Relaxed point defects in Sr2Sc2O5 (C2/m)

Each is one defect in a periodic cell, named by the atoms that it adds and removes. Nearby atoms may have rearranged, and its site needn't be the most stable one. Unless it was free, the lattice is the bulk crystal's, which may come from another functional.

Ge in place of one Sc atom (GeO40Sc15Sr16, charge +1), loosely relaxed in r2SCAN:
72
Lattice="2.4216 8.2987 -5.5996 2.4216 -8.2987 -5.5996 -9.0639 0 -5.4594" pbc="T T T"
O -4.192 -0.001 -16.577
O -4.071 0 -13.484
Sr -1.459 -0.001 -12.846
Sc -4.696 -4.137 -11.902
Sc -4.695 4.135 -11.903
Ge -4.645 -0.002 -11.797
O -4.635 -6.21 -11.564
O -4.603 -1.982 -11.587
O 1.135 -0.001 -11.566
O -4.603 1.983 -11.587
O -4.635 6.21 -11.565
O -6.357 0 -11.181
O -0.917 -2.044 -11.127
O -0.918 2.043 -11.127
O -6.618 -4.141 -11.047
O -6.618 4.141 -11.046
O -3.069 0 -10.797
O -2.966 -4.136 -10.749
O -2.966 4.135 -10.749
Sc -2.884 -6.229 -10.414
Sc -2.867 -2.098 -10.391
Sc 2.867 0 -10.397
Sc -2.868 2.097 -10.391
Sc -2.884 6.228 -10.415
Sr -6.096 -6.225 -9.354
Sr -0.339 -4.143 -9.372
Sr -6.058 -2.115 -9.367
Sr -0.378 0 -9.383
Sr -6.058 2.114 -9.368
Sr -0.339 4.141 -9.371
Sr -6.097 6.224 -9.354
O 1.93 0 -8.693
O -3.707 -6.269 -8.633
O 2.088 -4.148 -8.605
O -3.687 -2.062 -8.623
O -3.688 2.061 -8.622
O 2.088 4.146 -8.605
O -3.707 6.269 -8.634
O -6.427 0 -8.15
O -0.537 -6.192 -8.036
O -6.228 -4.167 -8.039
O -0.541 -2.067 -8.023
O -0.542 2.066 -8.022
O -6.229 4.166 -8.039
O -0.536 6.19 -8.036
Sr 1.859 -6.206 -7.291
Sr -3.841 -4.154 -7.285
Sr 1.904 -2.034 -7.338
Sr -3.889 -0.001 -7.278
Sr 1.904 2.032 -7.338
Sr -3.841 4.154 -7.285
Sr 1.86 6.205 -7.291
Sc -1.345 -6.216 -6.263
Sc -7.15 -0.001 -6.312
Sc -1.344 6.215 -6.264
Sc -1.323 -2.056 -6.238
Sc -1.324 2.055 -6.236
O -1.268 -4.134 -5.88
O -1.268 4.133 -5.881
O -1.241 -0.001 -5.817
O -3.325 -2.073 -5.537
O -3.326 2.072 -5.537
O -5.387 0 -5.218
O 0.414 -6.219 -5.138
O 0.491 -2.037 -5.123
O 0.491 2.037 -5.123
O 0.414 6.218 -5.137
Sc 0.492 -4.14 -4.777
Sc 0.492 4.139 -4.778
Sc 0.488 -0.001 -4.668
Sr -2.818 -0.001 -3.759
O -0.447 -0.001 -2.989

Ge in place of one Sc atom (GeO40Sc15Sr16, charge -1), loosely relaxed in r2SCAN:
72
Lattice="2.4216 8.2987 -5.5996 2.4216 -8.2987 -5.5996 -9.0639 0 -5.4594" pbc="T T T"
O -3.516 0.013 -13.775
Sr -1.312 -0.003 -12.925
Ge -4.547 0.019 -12.259
O 1.134 0.006 -11.913
Sc -4.654 -4.212 -11.814
Sc -4.654 4.222 -11.825
O -4.57 2.178 -11.688
O -4.583 -2.179 -11.646
O -4.569 -6.228 -11.229
O 4.837 0.011 -11.187
O -4.581 6.24 -11.247
O -3.022 0.006 -11.063
O -6.647 -4.17 -11.035
O -0.855 -1.984 -11.035
O -0.854 2 -11.027
O -6.644 4.168 -11.039
O -2.867 -4.127 -10.682
Sc 2.847 0.012 -10.659
O -2.875 4.138 -10.694
Sc -2.886 -2.024 -10.506
Sc -2.882 2.037 -10.514
Sc -2.78 -6.167 -10.175
Sc -2.795 6.179 -10.189
Sr -0.306 -3.919 -9.383
Sr -6.058 -1.914 -9.401
Sr -0.318 0.011 -9.42
Sr -6.059 1.934 -9.407
Sr -0.304 3.94 -9.392
Sr -6.072 -6.087 -9.234
Sr -6.08 6.109 -9.239
O 2.04 0.015 -8.873
O -3.633 -1.913 -8.707
O -3.643 1.932 -8.72
O 2.129 3.953 -8.655
O 2.123 -3.938 -8.644
O -3.561 -6.067 -8.367
O -3.595 6.076 -8.393
O -0.546 -6.078 -8.265
O -0.551 6.08 -8.243
O -6.233 -3.926 -7.988
O -6.245 3.945 -7.986
O -0.435 -1.962 -7.944
O -0.443 1.99 -7.938
O -6.28 0.013 -7.786
Sr 1.869 -6.132 -7.418
Sr 1.873 6.139 -7.412
Sr -3.875 -3.923 -7.268
Sr -3.88 3.942 -7.271
Sr 1.962 -1.882 -7.219
Sr -3.886 0.011 -7.154
Sr 1.954 1.905 -7.219
Sc -1.423 -6.173 -6.499
Sc -1.411 6.185 -6.473
Sc -1.357 -2.047 -6.236
Sc -1.358 2.065 -6.225
O -1.357 -4.136 -5.993
Sc -7.078 0.01 -5.996
O -1.353 4.15 -5.968
O -1.391 0.008 -5.847
O -3.374 -2.039 -5.611
O -3.376 2.052 -5.624
O 0.341 -6.217 -5.403
O 0.354 6.231 -5.387
O 2.147 0.01 -5.316
O 0.294 -2.104 -4.997
O 0.292 2.117 -4.98
Sc 0.438 -4.185 -4.864
O -5.319 0.005 -4.775
Sc 0.44 4.195 -4.848
Sc 0.298 0.005 -4.675
Sr -2.832 -0.006 -3.713
O -0.528 0 -2.905

Ge in place of one Sc atom (GeO40Sc15Sr16, atomic moments summing to 0.9 μB), loosely relaxed in r2SCAN:
72
Lattice="2.4216 8.2987 -5.5996 2.4216 -8.2987 -5.5996 -9.0639 0 -5.4594" pbc="T T T"
O -4.197 0.008 -16.596
O -3.753 0.005 -13.594
Sr -1.39 0.004 -12.878
Ge -4.602 0.004 -11.969
Sc -4.677 -4.158 -11.859
Sc -4.677 4.171 -11.863
O 1.129 0.007 -11.683
O -4.6 -2.053 -11.602
O -4.601 2.068 -11.606
O -4.604 -6.211 -11.416
O -4.607 6.227 -11.422
O -6.631 -4.136 -11.054
O -0.885 -2.03 -11.086
O -0.885 2.043 -11.083
O -6.631 4.151 -11.053
O -3.018 0.007 -10.878
O -2.926 -4.123 -10.716
O -2.927 4.138 -10.722
Sc 2.879 0.008 -10.512
Sc -2.868 -2.055 -10.421
Sc -2.87 2.07 -10.424
Sc -2.841 -6.192 -10.307
Sc -2.844 6.207 -10.311
Sr -0.325 -4.053 -9.393
Sr -6.062 -1.998 -9.375
Sr -0.323 0.01 -9.411
Sr -6.061 2.014 -9.376
Sr -0.324 4.067 -9.395
Sr -6.081 -6.175 -9.309
Sr -6.08 6.187 -9.311
O 2.042 0.008 -8.747
O 2.08 -4.054 -8.638
O -3.663 -2.01 -8.641
O -3.662 2.028 -8.644
O 2.084 4.068 -8.641
O -3.663 -6.169 -8.525
O -3.664 6.18 -8.53
O -0.527 -6.159 -8.137
O -0.525 6.17 -8.133
O -6.248 -4.064 -8.022
O -0.488 -2.021 -8.014
O -0.486 2.038 -8.01
O -6.252 4.079 -8.02
O -6.269 0.009 -7.933
Sr 1.882 -6.171 -7.356
Sr 1.882 6.183 -7.355
Sr -3.865 -4.063 -7.263
Sr 1.919 -1.979 -7.27
Sr 1.921 1.994 -7.269
Sr -3.868 4.077 -7.262
Sr -3.867 0.01 -7.211
Sc -1.364 -6.198 -6.365
Sc -1.36 6.211 -6.362
Sc -1.346 -2.058 -6.261
Sc -1.345 2.072 -6.259
Sc -7.092 0.008 -6.16
O -1.304 -4.139 -5.951
O -1.316 0.007 -5.872
O -1.302 4.153 -5.946
O -3.343 -2.068 -5.572
O -3.343 2.083 -5.575
O 2.348 0.007 -5.479
O 0.395 -6.216 -5.263
O 0.398 6.231 -5.258
O 0.378 -2.075 -5.091
O 0.38 2.088 -5.086
O -5.34 0.007 -5.003
Sc 0.466 -4.154 -4.823
Sc 0.467 4.167 -4.819
Sc 0.415 0.007 -4.733
Sr -2.79 0.004 -3.767
O -0.423 0.005 -2.971
